Relaxed structures from a DFT study of the aqueous equilibrium C4H7NO4 ⇌ C4H6NO4⁻ + H⁺; ligand, in any protonation state: iminodiacetate

They can include metastable forms and fragments. Learned potentials proposed many of the starting structures.

A dissolved species (4 C, 7 H, 1 N and 4 O atoms, singlet), relaxed in B3LYP-D4 in a continuum of water:
16
pbc="F F F"
N -0.421 0.807 0.329
C 0.361 1.211 -0.881
C 0.473 0.131 -1.962
O 1.146 0.44 -2.961
O -0.135 -0.972 -1.792
C 0.24 -0.145 1.293
C -0.437 -1.507 1.418
O -0.866 -2.087 0.325
O -0.531 -2.038 2.514
H -1.345 0.457 0.032
H -0.148 2.083 -1.313
H 1.361 1.52 -0.548
H 0.253 0.329 2.279
H 1.277 -0.305 0.964
H -0.636 1.668 0.851
H -0.59 -1.591 -0.549

A dissolved species (4 C, 7 H, 1 N and 4 O atoms, singlet), relaxed in B3LYP-D4 in a continuum of water:
16
pbc="F F F"
N -0.082 0.958 0.21
C 1.33 0.466 0.27
C 1.809 -0.557 -0.755
O 3 -0.836 -0.738
O 0.996 -1.09 -1.627
C -1.161 0.14 0.862
C -1.924 -0.772 -0.106
O -1.467 -0.899 -1.286
O -2.948 -1.313 0.343
H -0.077 1.875 0.679
H 1.976 1.346 0.149
H 1.501 0.055 1.274
H -1.871 0.844 1.313
H -0.706 -0.458 1.663
H -0.35 1.171 -0.764
H -0.026 -0.932 -1.487

A dissolved species (4 C, 7 H, 1 N and 4 O atoms, singlet), relaxed in B3LYP-D4 in a continuum of water:
16
pbc="F F F"
N 0.268 -0.6 0.592
C -0.059 -1.199 -0.739
C 1.246 -1.596 -1.458
O 1.132 -1.944 -2.656
O 2.298 -1.561 -0.767
C 0.284 0.88 0.659
C -1.121 1.438 0.701
O -1.122 2.758 0.583
O -2.115 0.757 0.849
H 1.231 -0.937 0.793
H -0.64 -0.488 -1.338
H -0.665 -2.098 -0.571
H 0.809 1.185 1.576
H 0.838 1.276 -0.203
H -2.034 3.103 0.654
H -0.351 -0.974 1.324

A dissolved species (4 C, 7 H, 1 N and 4 O atoms, singlet), relaxed in B3LYP-D4 in a continuum of water:
16
pbc="F F F"
N 0.388 0.577 -0.45
C 0.949 0.351 0.92
C 0.984 1.694 1.677
O 1.391 1.651 2.859
O 0.607 2.709 1.033
C -0.909 -0.064 -0.755
C -0.745 -1.554 -0.961
O -1.918 -2.164 -1.059
O 0.33 -2.11 -1.045
H 1.079 0.325 -1.17
H 1.963 -0.056 0.829
H 0.325 -0.371 1.462
H -1.615 0.143 0.06
H -1.31 0.375 -1.681
H 0.27 1.614 -0.492
H -1.788 -3.119 -1.225

A dissolved species with 12 outer waters (4 C, 31 H, 1 N and 16 O atoms, singlet), relaxed in B3LYP-D4 in a continuum of water:
52
pbc="F F F"
N 0.425 -1.109 1.649
C 0.293 -1.811 0.346
C 1.543 -1.768 -0.533
O 1.396 -2.199 -1.707
O 2.617 -1.322 -0.049
C 0.611 0.358 1.618
C -0.62 1.11 1.166
O -0.439 2.399 1.148
O -1.672 0.549 0.86
H 1.222 -1.523 2.196
H -0.557 -1.392 -0.204
H 0.063 -2.863 0.567
H 0.865 0.69 2.635
H 1.455 0.611 0.965
H -1.281 2.92 0.827
H -0.418 -1.345 2.234
O 4.311 -2.804 1.514
H 5.15 -2.33 1.617
H 3.792 -2.272 0.868
O -0.768 -3.798 -2.407
H -0.015 -3.222 -2.138
H -1.351 -3.209 -2.91
O 2.328 -2.285 3.337
H 3.132 -2.479 2.796
H 2.623 -1.657 4.014
O 1.143 1.752 -1.877
H 0.719 1.002 -2.358
H 2.082 1.486 -1.758
O -2.476 0.344 -1.821
H -3.288 -0.177 -1.913
H -2.279 0.359 -0.861
O 3.725 0.757 -1.462
H 4.239 1.277 -0.827
H 3.42 -0.034 -0.955
O -2.571 3.119 -2.255
H -1.675 3.387 -2.576
H -2.551 2.138 -2.205
O -2.412 3.77 0.331
H -3.245 3.52 0.762
H -2.533 3.548 -0.639
O -0.025 3.923 -2.954
H 0.164 3.942 -3.904
H 0.506 3.162 -2.599
O -0.148 -0.324 -3.172
H 0.31 -1.053 -2.707
H -1.004 -0.208 -2.702
O -3.629 0.038 2.823
H -4.46 -0.301 2.455
H -3.115 0.343 2.05
O -1.707 -1.893 3.285
H -1.445 -1.876 4.218
H -2.449 -1.246 3.211

A dissolved species with 12 outer waters (4 C, 31 H, 1 N and 16 O atoms, singlet), relaxed in B3LYP-D4 in a continuum of water:
52
pbc="F F F"
N 1.158 -0.397 1.763
C 0.66 -1.175 0.599
C 1.518 -1.035 -0.658
O 1.097 -1.647 -1.677
O 2.565 -0.341 -0.604
C 1.025 1.075 1.683
C -0.399 1.559 1.872
O -0.551 2.799 1.5
O -1.288 0.861 2.353
H 2.169 -0.629 1.949
H -0.372 -0.875 0.378
H 0.643 -2.233 0.895
H 1.636 1.516 2.486
H 1.422 1.43 0.725
H -1.492 3.179 1.71
H 0.658 -0.746 2.612
O 0.977 0.241 -3.726
H 1.881 0.607 -3.604
H 0.995 -0.547 -3.138
O -2.797 3.903 1.98
H -3 3.883 2.929
H -3.567 3.451 1.534
O -0.566 1.562 -1.862
H -0.861 2.421 -2.196
H -0.011 1.177 -2.586
O -1.597 -3.36 -4.596
H -1.492 -3.141 -3.641
H -0.692 -3.473 -4.922
O -3.651 0.17 0.919
H -2.871 0.398 1.461
H -3.279 -0.013 0.015
O 3.772 -0.984 2.544
H 4.311 -1.202 1.745
H 3.785 -1.787 3.087
O -2.663 -0.229 -1.57
H -1.926 0.417 -1.682
H -2.243 -1.113 -1.674
O -4.765 2.615 0.685
H -5.625 2.623 1.132
H -4.433 1.679 0.764
O 3.568 0.877 -2.85
H 3.733 1.795 -2.584
H 3.256 0.426 -2.027
O 4.978 -1.466 0.119
H 5.705 -0.867 -0.113
H 4.177 -1.065 -0.286
O -0.405 -1.255 4.017
H -1.025 -0.606 3.632
H -0.821 -2.118 3.865
O -1.356 -2.662 -1.925
H -0.426 -2.342 -1.762
H -1.514 -3.359 -1.27

A dissolved species with 12 outer waters (4 C, 31 H, 1 N and 16 O atoms, singlet), relaxed in B3LYP-D4 in a continuum of water:
52
pbc="F F F"
N 0.463 1.745 0.472
C 0.588 1.398 -0.968
C 1.695 0.376 -1.243
O 1.576 -0.289 -2.306
O 2.651 0.28 -0.43
C -0.569 2.763 0.764
C -1.975 2.225 0.586
O -2.867 3.162 0.428
O -2.226 1.024 0.623
H 1.377 2.111 0.82
H 0.816 2.319 -1.527
H -0.372 1.007 -1.319
H -0.461 3.07 1.816
H -0.406 3.643 0.13
H -3.823 2.773 0.309
H 0.295 0.862 1.03
O -2.722 -0.733 -1.559
H -2.407 -0.174 -0.824
H -2.032 -0.659 -2.263
O 0.28 -0.645 1.857
H -0.524 -0.664 2.422
H 1.063 -0.661 2.457
O -5.227 2.286 0.037
H -5.188 1.652 -0.733
H -5.556 1.764 0.786
O 1.519 -3.055 -2.054
H 2.45 -3.332 -1.899
H 1.582 -2.084 -2.191
O 2.676 -0.82 3.231
H 3.111 -1.229 2.447
H 3.112 0.039 3.342
O 3.47 -2.029 0.831
H 2.608 -2.512 0.85
H 3.257 -1.222 0.304
O -0.833 -0.541 -3.558
H 0.055 -0.434 -3.13
H -0.772 -1.372 -4.053
O -4.995 0.659 -2.095
H -5.718 0.023 -2.209
H -4.18 0.108 -1.952
O -2.241 -0.534 3.012
H -2.442 0.066 2.267
H -2.344 0.013 3.806
O 3.164 2.377 1.241
H 3.194 1.562 0.687
H 3.349 2.077 2.143
O 0.913 -3.105 0.677
H 0.975 -3.057 -0.306
H 0.552 -2.241 0.979
O 4.174 -3.671 -1.317
H 4.835 -3.241 -1.88
H 4.082 -3.079 -0.534

A dissolved species (4 C, 6 H, 1 N and 4 O atoms, charge -1, singlet), relaxed in B3LYP-D4 in a continuum of water:
15
pbc="F F F"
N 0.099 -0.753 -0.198
C 0.719 0.356 -0.975
C 2.055 0.792 -0.347
O 2.531 1.874 -0.768
O 2.569 0.016 0.5
C -0.717 -0.333 0.976
C -2.163 -0.011 0.556
O -2.862 0.578 1.416
O -2.527 -0.394 -0.585
H 0.866 -1.366 0.119
H 0.914 -0.012 -1.992
H 0.012 1.192 -1.035
H -0.239 0.528 1.458
H -0.737 -1.168 1.69
H -0.521 -1.3 -0.815

A dissolved species with 12 outer waters (4 C, 30 H, 1 N and 16 O atoms, charge -1, singlet), relaxed in B3LYP-D4 in a continuum of water:
51
pbc="F F F"
N -0.008 -1.96 0.858
C 0.525 -1.242 -0.33
C 1.883 -0.601 -0.043
O 2.312 0.191 -0.93
O 2.476 -0.929 1.011
C -0.78 -1.122 1.814
C -2.147 -0.69 1.274
O -2.65 0.333 1.812
O -2.693 -1.375 0.372
H 0.8 -2.355 1.361
H 0.652 -1.973 -1.14
H -0.203 -0.494 -0.664
H -0.176 -0.246 2.078
H -0.945 -1.718 2.724
H -0.588 -2.77 0.527
O 3.336 2.644 2.838
H 3.855 1.875 2.482
H 3.198 2.44 3.775
O 0.95 2.575 1.348
H 1.762 2.594 1.9
H 0.213 2.454 1.987
O -1.729 -3.859 -0.335
H -2.283 -3.061 -0.19
H -1.411 -3.778 -1.267
O 4.671 0.544 1.721
H 4.915 0.907 0.841
H 3.901 -0.037 1.499
O -5.027 1.33 0.873
H -5.448 1.718 1.654
H -4.182 0.944 1.212
O 0.614 0.988 -2.847
H 1.289 0.696 -2.175
H 1.096 1.505 -3.509
O -0.798 -3.556 -2.923
H 0.16 -3.696 -2.939
H -0.921 -2.597 -3.16
O 4.742 1.408 -0.938
H 5.313 0.908 -1.539
H 3.868 0.939 -0.964
O -1.21 2.221 3.115
H -0.903 1.855 3.958
H -1.726 1.488 2.691
O -1.456 2.121 -1.408
H -0.689 1.811 -1.946
H -1.637 3.021 -1.716
O -3.243 0.072 -1.934
H -2.701 0.873 -1.741
H -3.164 -0.462 -1.113
O -1.262 -0.961 -3.58
H -0.538 -0.329 -3.373
H -2.015 -0.648 -3.022

A dissolved species with 12 outer waters (4 C, 30 H, 1 N and 16 O atoms, charge -1, singlet), relaxed in B3LYP-D4 in a continuum of water:
51
pbc="F F F"
N 0.652 -1.419 -0.687
C 0.719 -0.278 -1.638
C 1.681 0.83 -1.198
O 1.389 1.994 -1.574
O 2.697 0.514 -0.518
C 0.124 -1.122 0.67
C -1.352 -0.731 0.728
O -1.774 -0.433 1.881
O -2.043 -0.738 -0.319
H 1.612 -1.807 -0.565
H 1.071 -0.676 -2.601
H -0.288 0.125 -1.776
H 0.73 -0.325 1.12
H 0.263 -2.027 1.278
H 0.112 -2.207 -1.125
O -5.258 -2.584 -1.819
H -5.172 -1.864 -1.141
H -5.348 -3.402 -1.308
O -4.405 -0.54 2.623
H -4.521 -1.399 3.054
H -3.448 -0.509 2.367
O 0.847 2.6 2.593
H 0.571 1.779 3.064
H 1.762 2.428 2.275
O 5.209 4.081 -2.26
H 5.529 3.168 -2.291
H 4.408 4.045 -1.679
O 3.441 -2.085 -0.274
H 3.374 -1.104 -0.374
H 3.886 -2.392 -1.078
O -0.681 2.822 0.278
H -0.059 2.581 -0.434
H -0.146 2.737 1.102
O 2.973 4.033 -0.66
H 3.258 3.642 0.19
H 2.398 3.319 -1.036
O -4.769 -0.477 -0.162
H -4.896 -0.539 0.81
H -3.783 -0.502 -0.242
O -0.109 0.323 3.872
H -0.695 -0.03 3.153
H 0.571 -0.356 3.998
O 3.371 2.224 1.476
H 3.212 1.564 0.753
H 4.146 1.907 1.963
O -2.63 -2.093 -2.66
H -3.552 -2.364 -2.441
H -2.365 -1.538 -1.894
O -0.532 -3.639 -1.942
H -0.802 -4.31 -1.297
H -1.377 -3.227 -2.258

A dissolved species with 12 outer waters (4 C, 30 H, 1 N and 16 O atoms, charge -1, singlet), relaxed in B3LYP-D4 in a continuum of water:
51
pbc="F F F"
N 1.01 -1.6 0.214
C 1.78 -0.65 -0.633
C 2.91 0.076 0.103
O 3.218 1.21 -0.354
O 3.477 -0.501 1.067
C 0.262 -1.033 1.367
C -0.9 -0.116 0.986
O -1.601 0.304 1.945
O -1.085 0.159 -0.228
H 1.666 -2.315 0.592
H 2.233 -1.237 -1.446
H 1.082 0.068 -1.071
H 0.959 -0.486 2.015
H -0.133 -1.879 1.946
H 0.346 -2.139 -0.397
O -2.762 -1.39 -1.747
H -2.166 -0.801 -1.229
H -3.559 -1.47 -1.165
O -0.558 4 -1.577
H 0.227 3.442 -1.77
H -1.303 3.37 -1.457
O -1.21 -0.415 4.561
H -1.34 -0.183 3.609
H -1.844 -1.128 4.727
O 5.593 0.729 2.373
H 4.845 0.253 1.941
H 5.647 1.548 1.838
O -3.542 0.725 -3.373
H -3.321 -0.105 -2.885
H -4.504 0.699 -3.488
O 5.208 2.854 0.528
H 5.857 2.908 -0.189
H 4.502 2.248 0.188
O -0.704 -3.194 -1.347
H -0.986 -3.956 -0.819
H -1.528 -2.677 -1.517
O -4.108 1.075 1.077
H -3.233 0.819 1.459
H -3.847 1.591 0.285
O -2.672 2.187 -1.131
H -3.03 1.797 -1.96
H -2.089 1.473 -0.771
O 1.759 2.55 -2.231
H 1.565 1.917 -2.938
H 2.267 2.03 -1.558
O -4.936 -1.278 -0.07
H -4.677 -0.438 0.393
H -4.981 -1.947 0.629
O 3.117 -3.178 1.403
H 3.651 -3.672 0.763
H 3.437 -2.246 1.34
